Relaxed structures from a DFT study of a regular O atom near the interface of amorphous Al2O3 on amorphous InGaZn4O7

They can include metastable forms and reference structures, such as a clean host or a free molecule. Learned potentials proposed many of the starting structures, and made any amorphous part.

A reaction's end (Al52Ga11HIn11O155Zn44, charge +1), relaxed in r2SCAN:
274
Lattice="11 0 0 0 11 0 0 0 25.5228" pbc="T T T"
O 2.185 0.334 0
Al 3.631 1.364 0.066
Zn 3.536 4.352 0.1
O 5.458 3.778 0.185
O 8.629 7.786 0.178
Zn 0.582 1.372 0.256
Al 10.667 4.601 0.339
Zn 2.263 6.905 0.263
Zn 5.109 8.615 0.351
Ga 6.654 0.497 0.523
O 7.079 9.742 0.518
Zn 10.536 7.886 0.643
In 7.579 5.837 0.685
O 3.222 8.788 0.773
O 2.99 5.621 1.429
O 6.016 7.226 1.429
Zn 8.629 2.291 1.472
O 3.94 1.872 1.725
O 10.444 1.56 1.861
O 6.872 1.353 2.131
O 7.761 3.972 2.068
O 10.864 4.483 2.122
O 0.868 7.585 2.145
In 7.762 8.472 2.112
In 5.702 3.186 2.297
Zn 4.468 6.528 2.386
O 8.657 6.582 2.533
Zn 1.369 5.698 2.594
Zn 2.381 8.876 2.633
Zn 10.755 10.887 2.815
O 9.566 9.352 2.952
O 1.695 10.657 3.025
Ga 3.052 0.943 3.078
Zn 0.346 2.791 3.182
O 4.867 4.882 3.322
In 8.943 4.824 3.643
Zn 10.514 7.708 3.615
O 3.807 7.907 3.632
O 6.966 9.597 3.64
O 2.165 2.428 3.824
O 4.416 10.981 3.834
Zn 6.317 0.627 3.872
O 5.496 2.518 4.394
Zn 5.282 8.958 4.447
O 1.965 5.465 4.453
Ga 8.659 10.024 4.599
O 10.207 3.376 4.707
In 3.433 3.841 4.687
O 10.296 0.165 4.795
Zn 5.742 5.758 4.833
O 0.942 8.373 4.901
O 9.96 6.299 5.024
Zn 2.625 7.301 5.096
O 7.569 5.024 5.28
Zn 1.012 10.314 5.279
O 7.686 0.444 5.358
O 6.362 7.393 5.563
Zn 4.319 0.526 5.713
In 0.389 4.83 5.753
O 8.944 8.634 5.771
Zn 9.449 1.583 5.913
Ga 8.134 6.869 5.911
O 4.661 4.671 6.103
O 2.465 0.248 6.187
In 6.467 3.25 6.186
O 5.097 9.767 6.21
O 1.86 3.59 6.652
In 10.749 7.95 6.651
O 3.287 7.741 6.847
Zn 6.672 10.807 6.921
O 5.425 1.467 7.043
Zn 1.552 1.663 7.017
O 8.222 2.479 7.141
Zn 5.375 8.162 7.249
O 0.603 6.163 7.433
Zn 2.843 9.609 7.418
O 0.78 9.532 7.451
O 10.735 1.504 7.582
O 8.781 6.914 7.726
Zn 4.7 5.123 7.985
O 6.265 4.041 8.218
Zn 2.376 6.798 8.23
O 6.786 9.62 8.437
Zn 9.726 2.881 8.533
Ga 1.998 3.845 8.515
O 5.618 6.764 8.534
Zn 4.262 1.193 8.572
Zn 0.065 10.871 8.638
Zn 7.016 2.345 8.781
O 2.593 2.132 8.888
Zn 7.313 5.63 8.854
Zn 10.263 5.728 8.939
O 3.874 10.31 8.926
O 3.135 5.132 9.134
In 8.375 8.514 9.171
O 8.808 4.482 9.332
O 0.415 4.016 9.402
O 9.54 10.158 9.696
O 2.369 7.748 9.849
O 5.713 1.396 9.932
O 8.585 2.051 10.07
Zn 5.716 10.234 10.072
O 10.437 7.169 10.229
O 1.187 10.986 10.251
O 7.537 7.076 10.421
Zn 5.531 7.291 10.389
In 2.864 9.623 10.689
Ga 8.571 0.382 10.823
In 2.169 1.713 10.969
Ga 1.079 7.283 11.039
Ga 8.439 3.692 11.091
Zn 3.475 5.117 11.207
O 4.779 8.85 11.249
O 6.618 3.91 11.34
Ga 5.429 2.478 11.378
Zn 0.42 4.415 11.356
Zn 10.81 10.015 11.401
O 7.193 10.359 11.351
O 3.729 3.199 11.535
Zn 8.99 6.951 11.722
O 3.497 0.328 11.819
O 9.618 4.959 11.821
O 4.941 6.146 11.932
O 1.706 5.787 12.033
O 1.194 8.824 12.039
O 0.742 2.682 12.14
O 9.78 0.429 12.198
O 9.391 8.64 12.643
Zn 6.471 5.312 12.748
O 8.473 2.669 12.881
Zn 4.731 7.842 12.97
Zn 7.743 9.576 13.023
O 5.655 1.631 13.122
Ga 10.202 2.002 13.111
Al 4.134 0.546 13.419
O 7.993 6.218 13.61
Zn 0.005 8.589 13.673
Zn 9.669 5.292 13.77
O 3.008 7.54 13.867
Zn 4.318 3.28 14.014
Al 2.004 6.083 13.985
Ga 7.12 2.444 14.096
Zn 1.597 2.719 14.116
O 6.306 8.284 14.135
O 2.756 4.461 14.218
O 0.224 6.677 14.217
O 3.214 1.682 14.301
O 6.182 4.087 14.325
O 4.217 9.991 14.328
O 0.239 1.274 14.39
O 10.563 3.756 14.357
O 7.196 10.585 14.618
O 1.224 9.619 14.833
Al 2.85 8.928 14.924
Al 7.563 7.295 14.959
Al 5.759 9.733 15.259
Al 0.377 0.022 15.521
O 7.781 1.881 15.751
O 9.012 7.872 15.799
O 9.722 10.46 15.93
Al 8.116 0.178 15.958
O 4.389 5.736 16.035
O 1.837 6.019 15.98
Al 0.201 6.697 16.035
Al 10.763 3.795 16.076
Al 2.982 4.468 16.13
Al 5.892 4.759 16.05
O 1.506 3.289 16.236
O 4.587 3.267 16.159
O 6.928 6.344 16.304
O 5.319 0.162 16.544
O 10.073 5.436 16.558
O 3.176 8.436 16.582
O 6.236 8.861 16.739
Al 9.735 8.987 16.9
O 0.917 0.533 17.036
O 7.355 4.123 16.977
Al 4.822 1.781 17.085
O 0.311 8.171 17.062
O 9.867 2.851 17.181
Al 3.523 6.524 17.421
Al 1.614 2.01 17.475
Al 7.976 2.535 17.505
Al 8.463 5.414 17.46
O 7.724 10.952 17.702
Al 1.903 8.661 17.794
O 3.266 1.531 17.929
O 3.084 4.756 17.928
Al 6.446 7.477 17.856
Al 6.05 10.234 17.967
O 6.152 2.287 18.218
O 5.016 6.638 18.495
O 7.823 6.631 18.635
O 2.399 7.224 18.63
O 9.472 9.365 18.622
O 1.088 2.929 18.889
O 2.096 10.023 18.851
O 8.829 1.855 19.024
Al 10.202 3.059 19.039
O 9.107 4.503 19
Al 8.92 0.105 19.202
Al 3.224 0.325 19.233
O 6.129 8.856 19.175
O 4.982 0.064 19.3
Al 2.478 4.17 19.447
Al 5.686 3.099 19.695
Al 9.986 8.241 19.871
O 6.42 4.683 20.024
O 1.14 5.285 20.049
O 3.891 3.114 20.1
Al 8.188 5.505 20.131
Al 5.184 5.947 20.119
O 0.659 8.373 20.228
Al 2.037 6.942 20.341
O 10.558 0.172 20.359
O 9.524 6.718 20.5
Al 1.09 10.105 20.455
O 7.697 10.953 20.528
Al 5.045 8.654 20.592
O 3.562 5.603 20.664
H 8.013 8.902 20.716
O 2.363 0.39 20.8
Al 6.011 0.369 20.775
O 10.524 3.033 20.9
O 3.305 8.355 20.984
O 5.848 2.071 21.131
O 5.851 7.171 21.241
O 8.856 8.953 21.215
Al 0.533 4.384 21.408
Al 10.717 1.455 21.678
O 5.321 10.012 21.669
Al 4.216 2.645 21.847
O 8.252 5.464 22.011
O 2.14 3.778 22.067
O 1.819 6.637 22.144
Al 8.982 7.163 22.171
Al 8.374 10.611 22.18
O 0.872 10.042 22.408
O 9.204 1.204 22.543
Al 3.252 5.344 22.534
Al 2.322 0.316 22.596
O 3.933 1.151 22.759
O 4.676 4.087 22.825
Al 2.949 8.088 22.754
O 1.041 1.611 22.936
O 10.71 4.862 22.928
O 6.867 0.307 23.078
Al 5.947 7.189 23.148
O 10.424 7.567 23.136
O 7.654 7.763 23.126
O 4.169 6.845 23.204
O 7.49 3.364 23.448
Al 8.891 4.552 23.351
Al 5.079 10.573 23.399
O 3.241 9.857 23.497
Al 7.885 1.673 23.62
Al 0.753 6.375 23.623
Al 10.746 9.272 23.589
O 9.052 9.861 23.677
Al 1.625 3.262 23.782
Al 5.975 4.184 24.05
O 2.241 5.111 24.115
O 5.764 8.873 24.068
O 1.849 7.927 24.197
O 6.442 5.843 24.301
Al 7.765 8.874 24.526
O 2.991 2.73 24.766
O 5.05 0.416 25.097
O 0.362 3.174 25.09
O 9.054 4.743 25.118
Al 2.146 9.584 25.076
O 8.076 1.444 25.322
O 0.307 9.551 25.259
O 0.297 6.183 25.395

A reaction's end (Al52Ga11HIn11O155Zn44, charge +1), relaxed in HSE06:
274
Lattice="11 0 0 0 11 0 0 0 25.5228" pbc="T T T"
Al 3.639 1.353 0.027
O 5.501 3.828 0.148
Zn 3.563 4.379 0.06
Zn 0.58 1.361 0.228
O 8.605 7.769 0.178
Al 10.672 4.594 0.309
Zn 2.225 6.97 0.356
Zn 5.109 8.629 0.351
Ga 6.662 0.498 0.474
O 7.054 9.735 0.523
Zn 10.529 7.887 0.575
In 7.587 5.823 0.667
O 3.224 8.827 0.776
Zn 8.63 2.277 1.407
O 2.999 5.618 1.413
O 6.019 7.204 1.393
O 3.967 1.857 1.685
O 10.442 1.547 1.834
O 7.783 3.967 2.041
O 6.884 1.348 2.083
O 10.87 4.477 2.091
O 0.882 7.583 2.12
In 7.758 8.454 2.098
In 5.733 3.184 2.259
Zn 4.473 6.526 2.371
O 8.637 6.57 2.529
Zn 1.371 5.678 2.577
Zn 2.388 8.903 2.633
Zn 10.757 10.884 2.815
O 9.557 9.347 2.934
Ga 3.064 0.957 3.045
O 1.703 10.685 2.983
Zn 0.342 2.793 3.154
O 4.885 4.873 3.29
In 8.944 4.819 3.628
Zn 10.516 7.711 3.59
O 3.809 7.906 3.623
O 6.964 9.581 3.614
O 4.415 0.014 3.838
Zn 6.319 0.643 3.844
O 2.191 2.452 3.783
O 5.563 2.541 4.351
O 1.973 5.458 4.443
Zn 5.298 8.944 4.44
In 3.454 3.856 4.627
Ga 8.643 10.003 4.578
O 10.218 3.395 4.678
O 10.276 0.15 4.786
Zn 5.765 5.715 4.824
O 0.935 8.373 4.89
O 9.975 6.289 5.008
Zn 2.62 7.31 5.086
O 7.675 0.413 5.348
O 7.589 5.018 5.274
Zn 0.961 10.302 5.333
O 6.35 7.367 5.554
Zn 4.268 0.475 5.721
In 0.399 4.825 5.733
O 8.941 8.606 5.738
Zn 9.42 1.539 5.933
Ga 8.124 6.856 5.896
O 4.652 4.638 6.077
O 2.421 0.234 6.218
In 6.454 3.22 6.18
O 5.089 9.742 6.199
In 10.731 7.914 6.62
O 1.816 3.591 6.681
O 3.252 7.734 6.856
Zn 6.635 10.808 6.91
O 5.379 1.46 7.019
Zn 1.532 1.673 7.045
O 8.191 2.451 7.143
Zn 5.337 8.131 7.229
O 0.574 6.152 7.424
O 0.727 9.501 7.442
Zn 2.796 9.594 7.452
O 10.71 1.476 7.596
O 8.76 6.925 7.715
Zn 4.693 5.119 7.966
O 6.262 4.045 8.189
Zn 2.34 6.791 8.245
Zn 9.705 2.86 8.547
Ga 1.976 3.846 8.534
O 5.612 6.758 8.537
O 6.774 9.653 8.45
Zn 4.244 1.193 8.577
Zn 0.044 10.841 8.653
Zn 7 2.368 8.802
Zn 7.313 5.63 8.839
O 2.571 2.135 8.91
O 3.845 10.312 8.934
Zn 10.259 5.72 8.963
O 3.128 5.129 9.122
In 8.335 8.52 9.139
O 8.794 4.473 9.344
O 0.404 4.018 9.431
O 9.515 10.13 9.707
O 5.69 1.412 9.938
O 2.358 7.757 9.857
O 8.567 2.047 10.084
Zn 5.71 10.247 10.092
O 10.464 7.134 10.266
O 1.18 10.972 10.259
O 7.547 7.096 10.411
Zn 5.536 7.286 10.398
In 2.859 9.624 10.7
Ga 8.569 0.375 10.829
In 2.152 1.699 10.984
Ga 8.43 3.687 11.108
Ga 1.099 7.274 11.069
Zn 3.479 5.109 11.227
O 4.769 8.849 11.248
Ga 5.41 2.475 11.397
O 6.614 3.894 11.372
Zn 0.41 4.412 11.391
Zn 10.796 9.982 11.402
O 7.181 10.389 11.379
O 3.712 3.189 11.529
Zn 8.996 6.962 11.72
O 3.479 0.325 11.838
O 9.6 4.95 11.846
O 4.949 6.149 11.944
O 1.715 5.78 12.059
O 1.2 8.819 12.056
O 9.791 0.424 12.185
O 0.736 2.669 12.157
O 9.404 8.64 12.666
Zn 6.47 5.307 12.781
O 8.478 2.652 12.896
Zn 4.73 7.852 12.98
Zn 7.753 9.583 13.033
O 5.634 1.642 13.142
Ga 10.201 1.978 13.116
Al 4.117 0.546 13.435
O 7.989 6.226 13.644
Zn 0.026 8.586 13.699
Zn 9.665 5.294 13.796
O 3.011 7.544 13.894
Al 2.012 6.085 14.025
Ga 7.119 2.441 14.104
Zn 4.31 3.268 14.064
O 6.316 8.293 14.148
Zn 1.576 2.72 14.152
O 3.196 1.677 14.312
O 2.744 4.457 14.252
O 0.238 6.676 14.252
O 4.221 9.992 14.347
O 0.217 1.274 14.418
O 10.559 3.764 14.399
O 6.183 4.079 14.355
O 7.198 10.607 14.622
O 1.238 9.639 14.864
Al 7.567 7.309 14.992
Al 2.855 8.93 14.953
Al 5.774 9.742 15.268
Al 0.381 0.034 15.557
O 7.786 1.89 15.757
O 9.035 7.852 15.831
O 9.72 10.456 15.929
Al 8.12 0.187 15.964
O 4.385 5.717 16.044
O 1.847 6.029 16.016
Al 10.754 3.798 16.115
Al 5.893 4.754 16.077
Al 0.205 6.705 16.068
O 4.576 3.26 16.176
Al 2.975 4.455 16.157
O 1.493 3.291 16.273
O 6.933 6.348 16.335
O 5.306 0.155 16.559
O 10.079 5.444 16.604
O 3.182 8.42 16.603
O 6.314 8.881 16.73
Al 9.75 8.992 16.909
O 7.364 4.132 17.005
O 0.894 0.564 17.073
Al 4.814 1.776 17.098
O 0.328 8.189 17.077
O 9.854 2.865 17.228
Al 3.496 6.52 17.407
Al 1.607 2.027 17.529
Al 7.957 2.526 17.515
Al 8.455 5.436 17.479
O 7.718 0.006 17.703
Al 1.918 8.665 17.827
O 3.266 1.544 17.949
Al 6.414 7.488 17.865
O 3.063 4.755 17.95
Al 6.059 10.253 17.979
O 6.143 2.309 18.204
O 5.001 6.599 18.472
O 2.396 7.209 18.64
O 9.47 9.428 18.601
O 7.771 6.623 18.686
O 2.183 10.044 18.846
O 1.08 2.975 18.929
O 8.789 1.886 19.061
Al 10.177 3.064 19.073
O 9.118 4.548 19.054
O 6.018 8.844 19.118
Al 8.904 0.129 19.201
O 5.046 0.122 19.324
Al 3.293 0.346 19.254
Al 2.474 4.203 19.486
Al 5.674 3.065 19.699
O 6.387 4.661 20.044
Al 10.02 8.49 19.95
O 3.894 3.107 20.11
O 1.04 5.335 20.107
Al 8.079 5.493 20.113
Al 5.145 5.929 20.093
H 10.497 6.209 20.15
O 0.728 8.43 20.181
O 10.625 0.195 20.281
O 9.715 6.784 20.331
Al 2.068 6.989 20.361
Al 1.155 10.15 20.431
O 7.72 10.873 20.515
O 3.514 5.578 20.631
Al 5.056 8.637 20.587
Al 6.07 0.348 20.843
O 2.411 0.408 20.808
O 10.509 3.001 20.925
O 3.327 8.326 20.992
O 5.861 2.065 21.142
O 5.841 7.134 21.209
Al 0.546 4.312 21.446
O 9.172 8.98 21.381
Al 10.733 1.402 21.666
O 5.293 9.988 21.659
Al 4.229 2.626 21.848
O 8.364 5.612 21.916
O 2.16 3.764 22.042
Al 8.402 10.458 22.144
O 1.844 6.652 22.15
Al 9.035 7.333 22.159
O 0.87 10.089 22.396
O 9.224 1.095 22.493
Al 3.258 5.331 22.528
Al 2.329 0.32 22.606
O 3.94 1.147 22.774
O 4.688 4.077 22.809
Al 2.989 8.065 22.769
O 1.054 1.626 22.924
O 10.721 4.858 22.923
O 6.853 0.293 22.986
Al 5.973 7.184 23.111
O 7.65 7.824 23.09
O 4.204 6.807 23.186
O 10.462 7.543 23.195
O 7.548 3.382 23.338
Al 8.89 4.638 23.308
Al 5.077 10.553 23.381
Al 7.903 1.651 23.511
Al 10.711 9.296 23.54
O 3.244 9.841 23.477
Al 0.8 6.367 23.64
Al 1.644 3.255 23.781
O 9.024 9.878 23.771
Al 6.02 4.175 24
O 2.243 5.086 24.084
O 5.754 8.856 24.063
O 6.543 5.821 24.206
O 1.912 7.895 24.217
Al 7.744 8.872 24.54
O 3.013 2.74 24.76
Al 2.151 9.578 25.042
O 5.056 0.401 25.068
O 0.378 3.169 25.079
O 9.062 4.76 25.085
O 8.027 1.479 25.235
O 0.323 9.532 25.207
O 0.32 6.17 25.399
O 2.187 0.337 25.459

A reaction's end (Al52Ga11HIn11O155Zn44, charge +1), relaxed in HSE06:
274
Lattice="11 0 0 0 11 0 0 0 25.5228" pbc="T T T"
Al 3.636 1.341 0.035
Zn 3.571 4.406 0.07
Zn 0.571 1.341 0.249
O 5.545 3.955 0.191
O 8.569 7.738 0.163
Al 10.738 4.585 0.395
Zn 2.217 7.012 0.411
Zn 5.093 8.634 0.354
Ga 6.648 0.477 0.513
Zn 10.513 7.904 0.491
O 7.005 9.708 0.557
In 7.549 5.79 0.711
O 3.213 8.856 0.77
O 2.992 5.627 1.431
O 6 7.185 1.382
Zn 8.622 2.268 1.454
O 3.972 1.862 1.688
O 10.44 1.553 1.856
O 6.861 1.345 2.109
O 7.774 3.943 2.103
O 0.881 7.604 2.105
In 7.752 8.435 2.104
O 10.906 4.483 2.163
In 5.722 3.188 2.292
Zn 4.468 6.524 2.386
O 8.603 6.551 2.538
Zn 1.39 5.709 2.62
Zn 2.39 8.926 2.634
Zn 10.757 10.879 2.827
O 9.549 9.345 2.928
O 1.701 10.706 2.955
Ga 3.064 0.966 3.051
Zn 0.347 2.781 3.193
O 4.879 4.878 3.314
Zn 10.524 7.723 3.585
O 3.802 7.915 3.622
O 6.96 9.571 3.616
In 8.947 4.818 3.661
O 4.407 0.012 3.841
O 2.197 2.454 3.802
Zn 6.306 0.636 3.863
O 5.536 2.541 4.376
Zn 5.294 8.943 4.448
O 1.985 5.468 4.474
Ga 8.635 10.002 4.574
O 10.214 3.38 4.715
In 3.453 3.855 4.66
O 10.269 0.147 4.788
Zn 5.76 5.722 4.843
O 0.931 8.378 4.891
O 9.988 6.286 5
Zn 2.622 7.325 5.095
O 7.671 0.414 5.345
O 7.588 5.03 5.299
Zn 0.935 10.298 5.375
O 6.343 7.377 5.563
Zn 4.262 0.481 5.724
In 0.402 4.825 5.746
O 8.941 8.601 5.724
Zn 9.422 1.556 5.924
Ga 8.114 6.866 5.906
O 4.657 4.644 6.097
O 2.417 0.236 6.221
In 6.448 3.224 6.196
O 5.085 9.751 6.199
In 10.723 7.905 6.624
O 1.833 3.594 6.682
O 3.257 7.742 6.862
Zn 6.634 10.814 6.911
O 5.377 1.461 7.023
Zn 1.538 1.678 7.05
O 8.186 2.446 7.144
Zn 5.346 8.15 7.247
O 0.576 6.149 7.431
O 0.718 9.504 7.431
Zn 2.798 9.597 7.45
O 10.713 1.483 7.588
O 8.773 6.94 7.714
Zn 4.698 5.123 7.982
O 6.262 4.043 8.203
Zn 2.344 6.789 8.241
O 6.768 9.638 8.437
Zn 9.707 2.862 8.541
Ga 1.983 3.849 8.538
O 5.618 6.76 8.539
Zn 4.245 1.193 8.58
Zn 0.042 10.846 8.645
Zn 7.002 2.366 8.807
O 2.574 2.137 8.911
Zn 7.315 5.628 8.85
O 3.847 10.311 8.929
Zn 10.264 5.72 8.974
O 3.131 5.132 9.129
In 8.336 8.524 9.148
O 8.801 4.473 9.334
O 0.41 4.015 9.431
O 9.517 10.134 9.695
O 2.347 7.762 9.847
O 5.692 1.405 9.935
O 8.574 2.048 10.075
Zn 5.706 10.245 10.083
O 1.178 10.971 10.247
O 10.457 7.138 10.271
O 7.548 7.092 10.41
Zn 5.539 7.286 10.399
In 2.855 9.621 10.691
Ga 8.576 0.378 10.819
In 2.148 1.696 10.98
Ga 8.434 3.681 11.104
Ga 1.096 7.275 11.065
Zn 3.482 5.109 11.228
O 4.766 8.849 11.237
O 6.615 3.893 11.346
O 7.191 10.378 11.35
Ga 5.414 2.472 11.392
Zn 0.42 4.402 11.394
Zn 10.797 9.984 11.397
O 3.716 3.188 11.533
Zn 8.991 6.963 11.727
O 3.476 0.32 11.821
O 9.61 4.935 11.835
O 4.95 6.15 11.942
O 1.718 5.782 12.049
O 1.205 8.822 12.048
O 9.793 0.427 12.176
O 0.734 2.655 12.158
O 9.41 8.652 12.66
Zn 6.474 5.297 12.761
O 8.459 2.637 12.885
Zn 4.731 7.858 12.971
Zn 7.758 9.602 13.018
O 5.63 1.625 13.127
Ga 10.187 1.979 13.123
Al 4.11 0.544 13.418
O 8.002 6.237 13.593
Zn 0.03 8.59 13.689
Zn 9.675 5.292 13.783
O 3.015 7.547 13.887
Zn 4.293 3.267 14.03
Al 2.017 6.085 14.015
Ga 7.108 2.418 14.103
Zn 1.564 2.693 14.139
O 6.341 8.345 14.089
O 2.717 4.443 14.231
O 0.24 6.676 14.23
O 3.185 1.672 14.29
O 6.168 4.063 14.318
O 4.218 9.998 14.341
O 0.188 1.258 14.432
O 10.538 3.735 14.374
O 7.212 10.655 14.602
Al 7.564 7.324 14.934
O 1.235 9.633 14.858
Al 2.855 8.93 14.951
Al 5.787 9.782 15.229
Al 0.362 0.01 15.565
O 7.793 1.9 15.762
O 9.014 7.831 15.835
Al 8.121 0.195 15.976
Al 5.87 4.771 16.024
O 4.34 5.702 15.999
O 1.84 6.029 16.004
Al 0.204 6.712 16.045
O 9.705 10.43 15.955
O 4.571 3.254 16.149
Al 10.755 3.773 16.087
Al 2.966 4.435 16.131
O 6.819 6.368 16.195
O 1.486 3.267 16.256
O 5.319 0.183 16.549
O 10.094 5.428 16.535
O 3.164 8.412 16.601
O 6.325 8.918 16.679
Al 9.714 8.967 16.945
O 7.366 4.162 16.954
O 0.887 0.547 17.074
Al 4.818 1.796 17.103
O 0.307 8.182 17.073
O 9.837 2.897 17.234
Al 8.506 5.416 17.41
Al 3.461 6.505 17.371
Al 1.601 2.01 17.524
Al 7.948 2.553 17.509
O 7.723 0.023 17.721
Al 6.366 7.482 17.74
Al 1.898 8.646 17.832
O 3.266 1.536 17.944
O 3.061 4.736 17.918
Al 6.062 10.261 17.961
O 6.15 2.352 18.201
O 4.989 6.582 18.414
O 7.772 6.661 18.467
O 2.386 7.188 18.631
O 9.464 9.437 18.645
O 1.076 2.96 18.916
O 2.179 10.022 18.852
O 9.13 4.626 19.036
O 8.778 1.925 19.078
Al 10.174 3.115 19.078
O 5.975 8.83 19.061
Al 8.925 0.159 19.219
Al 3.297 0.331 19.243
O 5.06 0.132 19.317
Al 2.49 4.183 19.45
Al 5.717 3.113 19.706
O 6.43 4.735 20.017
Al 8.063 5.691 19.956
Al 9.971 8.488 20.012
O 3.928 3.132 20.092
O 1.131 5.273 20.106
Al 5.141 5.959 20.052
O 0.691 8.388 20.173
O 10.651 0.254 20.265
Al 2.03 6.948 20.345
Al 1.147 10.137 20.43
O 9.217 7 20.476
O 7.745 10.842 20.544
O 3.553 5.587 20.645
Al 5.05 8.654 20.559
O 2.421 0.412 20.789
Al 6.087 0.364 20.835
O 10.521 3.044 20.931
O 3.325 8.322 20.981
O 5.885 2.087 21.133
O 5.87 7.15 21.171
Al 0.636 4.295 21.452
H 9.411 5.231 21.607
O 9.478 9.186 21.589
O 5.312 9.993 21.649
Al 10.739 1.435 21.659
Al 4.224 2.644 21.837
O 8.531 5.398 21.981
O 2.237 3.724 22.067
O 1.848 6.631 22.151
Al 9.065 7.458 22.178
Al 8.409 10.513 22.201
O 0.925 10.088 22.375
O 9.242 1.133 22.535
Al 3.295 5.329 22.519
Al 2.342 0.325 22.582
O 3.954 1.149 22.756
O 4.727 4.079 22.814
Al 2.995 8.059 22.754
O 1.062 1.636 22.922
O 6.848 0.319 22.995
O 10.77 4.796 22.959
O 7.642 7.867 23.014
Al 5.978 7.196 23.076
O 4.229 6.808 23.171
O 10.466 7.511 23.243
O 7.567 3.355 23.446
Al 10.651 9.325 23.429
Al 5.075 10.567 23.37
Al 8.953 4.523 23.506
O 3.265 9.838 23.469
Al 7.909 1.63 23.577
Al 0.844 6.363 23.67
Al 1.678 3.249 23.804
O 8.967 9.912 23.856
Al 6.034 4.197 24.011
O 2.273 5.081 24.086
O 6.646 5.824 24.122
O 5.773 8.847 24.064
O 1.951 7.867 24.224
Al 7.703 8.864 24.551
O 3.068 2.749 24.767
Al 2.137 9.576 25.004
O 5.06 0.404 25.069
O 0.428 3.169 25.125
O 0.311 9.528 25.116
O 9.098 4.699 25.233
O 8.036 1.441 25.293
O 2.18 0.338 25.441
O 0.338 6.158 25.42
